Relaxed structures: amorphous Si58Al32P10 oxide

A learned potential made each cell by melting and quenching, and DFT then relaxed it at 0 K.

A cell of the glass, with its volume free (Al11O64P3Si20), relaxed in r2SCAN+rVV10:
98
Lattice="11.1519 0 0 0 11.1519 0 0 0 11.1519" pbc="T T T"
Si 9.342 9.191 0.045
O 0.834 6.2 0.355
P 6.336 4.045 0.459
Si 10.887 5.034 0.543
O 2.21 8.433 0.574
O 0.443 3.629 0.707
Si 0.761 7.786 0.661
Si 7.611 1.508 0.88
O 2.477 0.07 0.991
O 9.138 1.997 0.993
Al 10.859 2.162 1.201
O 6.537 2.763 1.274
O 6.22 5.203 1.451
O 8.779 9.182 1.543
Al 2.837 9.658 1.602
O 9.899 5.194 1.823
O 4.522 9.378 1.917
O 7.298 0.408 1.962
O 0.186 7.94 2.178
O 6.44 7.523 2.522
O 0.497 1.753 2.733
Al 8.073 10.227 2.679
Si 6.563 5.937 2.9
Si 5.404 8.653 3
O 2.117 9.289 3.345
Si 9.507 4.914 3.363
O 8.031 5.603 3.436
O 1.692 3.855 3.534
Si 0.958 8.035 3.568
O 9.302 3.294 3.725
O 6.411 9.889 3.676
P 1.25 2.441 3.867
O 1.829 6.752 3.943
O 5.442 5.567 3.988
O 9.091 10.226 4.041
O 2.419 1.572 4.317
O 4.601 8.195 4.311
O 10.641 5.424 4.367
Al 1.229 5.251 4.575
O 10.969 8.397 4.652
Al 3.231 9.148 4.751
O 0.29 2.576 5.1
Si 9.678 9.209 5.1
Si 5.893 10.649 5.06
O 4.222 10.681 5.148
Si 9.787 2.711 5.183
O 6.374 0.973 5.415
O 8.34 8.098 5.39
O 9.318 1.302 5.738
Al 5.589 5.862 5.67
Al 3.198 1.027 5.784
O 2.265 8.565 5.992
O 1.987 4.848 6.116
O 7.091 5.238 6.14
O 9.341 3.803 6.287
O 6.67 9.805 6.257
O 6.076 7.5 6.448
O 4.341 2.13 6.479
P 7.321 8.42 6.466
O 9.877 9.847 6.533
O 2.035 0.31 6.806
Si 5.871 1.759 6.801
Si 7.924 4.18 6.957
O 4.312 5.914 6.985
Al 9.614 0.287 7.09
O 6.924 2.909 7.103
Si 2.713 5.399 7.411
Si 2.29 8.329 7.575
O 7.936 8.37 7.844
Al 4.945 7.34 7.949
O 1.997 6.76 7.951
O 5.878 0.823 8.132
O 3.817 8.594 8.059
O 1.227 9.345 8.241
Si 1.352 10.962 8.161
O 10.99 0.502 8.283
O 8.46 0.454 8.391
O 8.292 4.744 8.414
O 2.997 4.421 8.674
Si 7.037 0.299 9.154
O 6.043 7.3 9.258
O 2.207 0.253 9.447
Si 7.189 8.412 9.37
O 6.621 9.918 9.483
O 9.489 2.609 9.561
Si 8.909 4.079 9.739
Al 10.021 0.935 9.8
Al 3.528 3.618 10.064
O 9.951 5.111 10.372
O 8.347 8.144 10.401
O 7.074 1.181 10.517
O 9.348 10.683 10.603
O 7.555 4.204 10.736
O 2.787 2.337 10.824
O 5.066 4.038 10.763
Si 1.99 0.932 10.896
O 10.806 8.551 10.932
O 0.329 1.14 11.005

A cell of the glass, with its volume free (Al10O63P4Si19), relaxed in r2SCAN+rVV10:
96
Lattice="10.8932 0 0 0 10.8932 0 0 0 10.8932" pbc="T T T"
O 5.617 4.526 0.202
O 10.463 4.696 0.162
O 8.843 8.827 0.377
O 3.943 6.64 0.514
Si 4.015 8.237 0.496
O 6.403 2.109 0.733
O 2.008 1.739 0.848
Si 7.994 7.523 0.809
O 10.883 10.604 1.121
Si 7.424 0.921 1.186
O 7.962 4.185 1.151
Si 6.466 3.616 1.28
Si 9.411 4.938 1.394
O 6.452 10.538 1.39
O 9.047 6.509 1.499
O 6.905 7.999 1.943
O 4.385 8.885 1.933
Si 5.94 9.268 2.24
P 2.116 1.662 2.357
O 8.241 1.42 2.468
P 0.425 10.319 2.476
O 1.901 0.175 2.741
O 3.557 2.059 2.725
O 5.717 3.638 2.734
O 10.007 4.397 2.76
O 0.748 8.848 2.812
O 1.117 2.523 3.07
O 10.478 0.007 3.626
Si 4.453 3.155 3.614
O 5.946 9.783 3.761
Al 9.082 1.014 3.899
Al 10.862 3.556 3.938
O 3.55 4.367 4.067
O 1.723 6.829 4.202
Si 0.704 8.065 4.294
O 10.025 7.751 4.609
O 5.013 2.118 4.81
Al 2.333 5.355 4.843
O 9.732 2.45 4.878
O 7.991 0.314 4.99
Si 6.871 10.093 5.034
O 0.835 4.457 5.115
O 3.248 0.418 5.281
O 1.25 9.142 5.338
O 7.503 8.684 5.441
P 4.559 0.994 5.767
Si 8.959 8.025 5.848
O 5.684 10.864 5.982
Al 2.218 10.187 6.198
Si 9.33 2.731 6.488
O 8.553 6.61 6.475
O 4.461 6.974 6.52
O 7.722 2.799 6.617
O 5.5 4.254 6.638
O 2.67 5.109 6.611
O 9.642 9.065 6.835
O 1.452 2.539 6.861
Al 1.08 4.246 6.943
O 9.897 4.196 6.927
O 3.51 9.315 6.979
O 4.289 1.589 7.159
Al 4.286 5.34 7.233
O 1.1 0.01 7.405
O 9.981 1.646 7.498
Si 6.642 3.587 7.519
P 4.191 8.089 7.502
Al 8.986 5.552 7.713
Si 0.698 1.555 7.853
O 5.594 8.507 7.986
Al 10.78 9.585 7.958
O 7.45 4.764 8.414
O 1.067 8.45 8.421
O 0.923 4.615 8.642
Si 4.892 1.506 8.705
O 6.075 2.602 8.685
O 3.362 7.488 8.666
O 5.38 0.036 8.993
O 4.785 5.38 8.975
O 9.818 6.226 9.041
O 7.578 9.579 9.225
Si 6.006 9.476 9.253
O 10.112 10.298 9.338
O 1.1 1.912 9.389
Si 1.968 7.881 9.565
O 3.689 1.836 9.681
Si 0.179 5.502 9.752
Al 6.437 5.471 9.752
Si 8.824 10.054 10.205
Si 2.325 2.455 10.294
O 1.313 6.582 10.26
O 7.236 6.779 10.474
O 5.26 8.779 10.478
Al 3.948 5.14 10.584
O 2.69 3.975 10.655
O 2.624 8.806 10.735
O 8.382 0.58 10.844

A cell of the glass, with its volume free (Al11O64P3Si20), relaxed in r2SCAN+rVV10:
98
Lattice="10.9804 0 0 0 10.9804 0 0 0 10.9804" pbc="T T T"
O 6.016 0.206 0.336
Si 3.16 8.805 0.397
O 0.063 0.32 0.548
O 10.109 5.866 0.618
O 3.721 3.957 0.723
O 1.746 5.819 0.736
O 4.723 9.029 0.708
O 7.999 4.026 0.779
O 5.791 2.859 1.01
Si 2.054 4.252 0.961
O 8.156 1.369 1.14
Si 0.37 6.422 1.422
Al 8.672 5.455 1.467
O 0.183 8.055 1.547
Si 5.514 10.168 1.524
Si 7.457 2.774 1.561
O 7.647 6.846 1.714
O 2.182 0.999 1.768
P 0.692 0.635 1.885
O 2.59 8.57 1.945
Si 4.73 3.614 2.063
O 6.855 9.459 2.143
O 1.927 3.769 2.463
Si 1.138 8.789 2.635
O 4.614 10.899 2.635
O 10.955 1.741 2.658
O 5.317 4.967 2.679
Si 7.118 7.974 2.705
O 0.64 10.342 2.786
Al 3.421 1.085 3.047
O 9.19 4.672 2.952
O 0.563 5.99 2.965
O 4.23 2.605 3.139
O 7.251 2.712 3.152
O 5.669 7.475 3.371
Al 1.058 2.819 3.588
Si 5.631 5.97 3.917
O 8.209 8.02 3.973
O 1.021 8.273 4.194
O 2.164 1.571 4.352
Si 9.712 4.419 4.405
O 7.117 5.712 4.577
Al 0.625 6.549 4.553
Si 7.525 2.462 4.741
O 0.228 3.889 4.675
O 9.802 6.042 5.042
Si 8.271 6.79 5.006
O 8.242 1.05 5.068
O 4.593 5.536 5.122
O 8.675 3.539 5.275
O 6.121 2.766 5.467
O 2.155 10.278 5.618
Si 1.77 0.824 5.816
O 1.89 6.623 5.788
O 0.185 1.094 6.05
Al 5.271 4.078 6.126
Al 1.691 8.652 6.071
O 5.252 9.026 6.187
Al 9.482 0.927 6.263
Al 3.318 5.838 6.45
O 8.055 7.209 6.516
O 10.938 8.652 6.59
O 3.552 4.03 6.755
O 2.691 1.593 6.917
O 9.215 10.271 7.181
O 6.121 4.995 7.257
P 5.589 9.547 7.51
O 6.036 0.042 7.695
O 8.575 1.552 7.713
O 2.294 8.579 7.712
Si 2.907 2.907 7.836
P 10.261 9.241 7.793
O 3.877 6.564 7.896
Si 7.939 7.641 8.036
O 7.065 9.019 8.056
Al 7.758 10.885 8.197
O 1.488 3.588 8.314
O 8.147 4.153 8.533
O 9.415 8.157 8.509
Si 3.424 7.929 8.616
Si 6.8 5.061 8.685
O 4.671 9.076 8.66
O 0.097 9.894 8.85
Si 8.567 2.679 8.932
O 7.356 6.562 9.015
O 3.947 2.722 9.062
O 1.275 1.288 9.297
Si 0.714 2.757 9.511
O 10.072 2.765 9.494
O 7.317 2.042 9.82
O 5.848 4.668 9.885
O 8.233 10.663 9.862
Al 0.996 10.785 10.08
O 3.119 7.666 10.198
Al 4.889 3.373 10.352
O 2.36 10.022 10.734
Si 7.466 0.701 10.816
O 1.207 3.362 10.925

A cell of the glass, with its volume free (Al11O64P3Si20), relaxed in r2SCAN+rVV10:
98
Lattice="11.0135 0 0 0 11.0135 0 0 0 11.0135" pbc="T T T"
O 5.863 9.246 0.131
O 10.458 7.446 0.496
O 0.995 9.596 0.587
O 6.21 0.957 0.718
P 2.147 10.581 0.72
O 3.52 9.958 0.839
O 5.489 3.544 1.043
O 7.592 7.507 1.048
O 0.143 4.536 1.075
Si 3.359 6.664 1.267
Si 6.169 8.131 1.308
Al 5.182 10.557 1.276
Si 0.553 8.179 1.378
O 2.041 7.548 1.49
O 4.844 7.261 1.585
O 1.904 0.601 1.817
Al 5.536 2.199 2.134
O 3.233 5.328 2.143
O 4.6 0.68 2.481
O 6.032 9.349 2.518
Si 0.19 4.716 2.683
O 10.971 8.83 2.711
Al 3.06 1.328 2.938
O 3.84 2.92 2.966
O 9.707 4.27 3.219
O 0.458 6.206 3.172
O 1.441 3.822 3.313
O 6.754 2.036 3.412
Si 3.042 4.3 3.365
Si 10.444 9.225 4.181
Si 5.981 9.43 4.222
O 2.453 7.895 4.266
O 8.865 9.201 4.316
O 2.449 1.049 4.466
O 0.041 10.729 4.46
Si 8.963 4.757 4.582
Al 1.027 6.961 4.644
O 6.73 10.858 4.593
P 7.201 1.309 4.668
O 4.434 9.61 4.657
O 8.74 1.397 4.785
O 3.577 4.914 4.754
O 8.968 6.303 4.893
O 6.606 8.134 4.876
O 7.575 4.114 5
Si 1.37 0.187 5.205
Al 8.297 7.869 5.309
O 10.993 8.188 5.273
Si 3.16 8.845 5.326
O 10.036 3.906 5.688
Al 9.888 2.059 5.933
O 1.076 5.699 5.886
O 6.602 1.883 5.97
O 2.158 10.01 5.96
O 0.641 1.497 6.093
Al 3.805 4.546 6.431
Al 6.903 3.547 6.479
O 3.594 7.864 6.527
O 3.017 3.025 6.592
Si 0.025 4.86 6.697
O 5.445 4.331 7.042
Si 1.663 2.442 7.106
O 8.498 8.048 7.082
O 9.224 1.91 7.514
O 0.669 3.629 7.523
O 10.089 5.643 7.714
O 5.753 6.868 7.684
O 8.933 10.37 7.754
O 7.78 4.424 7.908
Si 4.238 7.333 7.878
O 3.374 5.789 8.104
P 8.245 9.031 8.202
O 1.834 1.45 8.323
Al 6.279 5.378 8.323
O 6.761 9.292 8.356
Si 9.143 0.744 8.62
Si 9.064 5.033 8.815
O 4.1 8.428 9.025
O 10.556 0.606 9.415
Al 5.398 9.486 9.425
O 5.259 0.185 9.472
O 8.845 8.7 9.562
O 7.917 0.879 9.652
Si 1.001 1.238 9.674
O 6.036 2.666 9.65
Si 2.92 5.209 9.655
O 8.401 6.142 9.724
O 9.874 3.996 9.769
O 1.323 4.997 9.751
O 3.673 3.815 10.002
O 5.82 5.215 9.957
Si 6.371 1.154 10.09
O 2.098 0.28 10.379
Si 5.265 3.822 10.508
O 0.859 2.542 10.592
Si 0.279 4.046 10.569
O 3.356 6.336 10.695
Al 8.857 7.434 10.821

A cell of the glass, with its volume free (Al12O68P4Si20), relaxed in r2SCAN+rVV10:
104
Lattice="11.4198 0 0 0 11.4198 0 0 0 11.4198" pbc="T T T"
P 8.348 3.88 0.042
O 1.847 2.834 0.121
O 9.679 7.394 0.237
O 7.355 3.002 0.73
O 2.818 8.774 0.766
O 8.789 5.059 0.931
Si 8.371 6.701 0.854
O 11.001 9.829 0.88
Si 4.19 0.996 1.456
O 5.357 8.473 1.536
Si 1.89 2.899 1.72
O 4.084 10.827 1.68
Si 3.972 9.206 1.815
O 10.928 0.674 1.905
O 5.422 4.522 1.979
O 2.688 1.446 2.205
O 5.384 1.678 2.219
Al 6.397 3.1 2.235
O 2.824 4.06 2.242
O 7.862 7.277 2.237
P 11.188 10.583 2.174
O 0.404 3.029 2.309
O 1.211 10.404 2.652
Al 6.553 8.269 2.761
Si 4.165 4.622 2.944
Si 11.139 1.816 3.143
O 10.178 10.163 3.222
O 3.743 6.122 3.302
O 3.49 8.727 3.312
O 6.919 9.812 3.405
Al 2.095 0.232 3.536
O 7.436 3.33 3.587
O 9.749 2.15 3.794
O 0.817 1.219 4.132
O 7.469 0.842 4.166
Si 3.979 7.439 4.155
O 4.541 3.73 4.272
O 5.659 7.585 4.291
Si 8.252 2.251 4.417
O 3.389 11.123 4.509
Si 7.216 10.762 4.624
O 10.46 8.099 4.916
Al 10.066 9.788 4.925
O 8.391 6.769 5.269
O 3.129 7.252 5.521
O 8.464 10.226 5.52
Si 3.876 3.063 5.574
O 2.303 3.436 5.591
Al 6.708 7.032 5.655
O 5.879 10.744 5.744
O 4.472 1.586 5.821
P 9.841 6.985 5.776
O 11.369 10.662 5.766
Si 4.293 11.403 5.787
O 8.421 2.458 6
O 10.654 5.799 6.007
O 5.963 5.706 6.342
O 6.925 8.384 6.836
O 4.17 3.787 7.055
Al 2.367 4.266 7.133
Si 2.806 7.329 7.107
O 3.602 10.77 7.117
O 0.773 1.194 7.194
O 9.609 7.841 7.183
P 0.092 11.222 7.167
Si 7.854 2.114 7.486
Al 5.742 4.496 7.478
O 1.338 7.781 7.535
Al 6.801 10.38 7.472
O 7.418 0.574 7.63
O 4.008 8.224 7.69
O 6.693 3.155 7.823
O 2.961 5.826 7.843
O 10.121 11.32 7.767
Si 8.153 8.078 7.871
O 0.951 10.337 8.056
O 1.17 3.646 8.173
Si 4.063 9.734 8.316
O 9.055 2.44 8.548
Si 1.064 2.107 8.564
O 8.094 9.553 8.573
Al 0.554 8.769 8.704
O 5.548 10.135 8.651
O 7.877 6.766 8.755
O 5.602 5.512 9.103
O 2.48 1.667 9.246
Al 9.384 10.578 9.171
Al 3.826 5.561 9.49
O 11.342 1.785 9.645
O 10.448 9.21 9.574
O 3.099 9.56 9.64
Si 7.028 5.915 9.82
Si 9.75 1.869 9.868
O 3.641 3.936 10.005
O 7.774 4.48 10.146
O 9.194 0.428 10.315
O 3.413 6.953 10.363
O 1.045 8.171 10.384
Si 3.073 2.521 10.502
Si 2.689 8.336 10.659
O 9.564 3.037 11.057
O 7.091 6.703 11.216
Al 10.84 8.541 11.17
O 4.073 1.539 11.346

A cell of the glass, with its volume free (Al11O64P3Si20), relaxed in r2SCAN+rVV10:
98
Lattice="10.9589 0 0 0 10.9589 0 0 0 10.9589" pbc="T T T"
Si 6.379 0.994 0.083
Si 10.129 7.173 0.111
O 6.127 10.348 0.055
O 1.687 1.212 0.326
O 0.849 3.682 0.278
O 8.71 6.266 0.268
O 0.612 6.628 0.374
Al 2.278 6.452 0.852
Si 1.132 2.39 1.28
O 2.907 7.999 1.323
O 9.628 8.29 1.258
O 0.97 9.868 1.261
Al 7.89 7.561 1.407
O 5.936 1.568 1.533
O 10.739 2.047 2.019
O 6.912 8.867 1.99
O 2.451 2.927 2.141
O 2.314 5.451 2.289
Si 2.169 9.068 2.263
Al 10.591 9.475 2.568
O 7.814 6.485 2.784
O 3.18 10.203 2.822
O 8.9 10.379 2.829
Si 6.526 1.541 3.041
P 2.598 4.203 3.039
Al 9.75 1.231 3.24
O 8.066 1.88 3.193
O 0.973 8.439 3.172
Si 7.452 9.715 3.2
O 6.263 10.868 3.542
O 4.041 4.278 3.589
O 0.089 10.858 3.655
O 5.355 2.195 3.947
Al 4.391 10.486 4.031
O 1.637 4.008 4.165
Si 7.334 7.019 4.193
O 7.616 8.639 4.42
O 5.774 6.677 4.513
O 4.622 8.973 4.745
O 10.506 2.003 4.763
Si 4.758 3.433 4.84
O 10.083 4.811 4.899
Al 0.255 3.527 5.056
Al 0.2 0.421 5.326
O 4.028 0.52 5.405
O 6.176 3.954 5.479
O 8.08 6.402 5.485
Si 5.003 7.681 5.501
O 7.747 1.736 5.965
O 3.667 3.434 6.008
Si 9.065 5.292 5.983
O 9.694 10.775 6.041
O 3.753 6.968 6.208
O 1.588 0.553 6.383
Si 7.12 3.122 6.512
O 7.164 10.298 6.609
Si 3.154 0.421 6.724
Si 8.433 0.472 6.737
O 0.857 3.693 6.692
O 8.364 4.119 6.849
O 6.072 8.049 6.767
O 10.054 6.18 7.15
O 8.552 8.385 7.345
P 7.118 8.977 7.349
Al 2.601 3.452 7.457
Al 0.531 5.148 7.616
O 3.542 10.085 7.637
O 2.272 5.396 7.664
Si 3.302 6.65 7.713
O 3.613 1.674 7.783
O 6.214 2.699 7.786
Si 9.137 7.127 8.241
O 8.619 0.744 8.271
O 2.462 7.852 8.395
Si 4.893 2.346 8.623
O 4.613 6.234 8.557
O 7.88 6.241 8.611
O 6.77 9.234 8.806
O 4.098 3.757 8.903
Si 3.084 9.254 8.947
O 1.638 3.002 8.966
O 10.941 4.847 9.231
O 10.022 7.66 9.471
O 10.215 2.551 9.691
Al 9.283 1.074 9.812
P 0.437 3.473 9.758
Si 4.493 5.137 9.777
O 4.389 8.833 9.809
O 1.998 10.05 9.795
O 5.3 1.563 9.941
Al 7.251 6.043 10.192
Si 5.928 8.994 10.218
O 10.461 10.872 10.341
O 5.963 4.928 10.392
O 3.295 5.559 10.713
O 7.904 1.334 10.806
O 6.65 7.642 10.815
Si 1 10.763 10.845
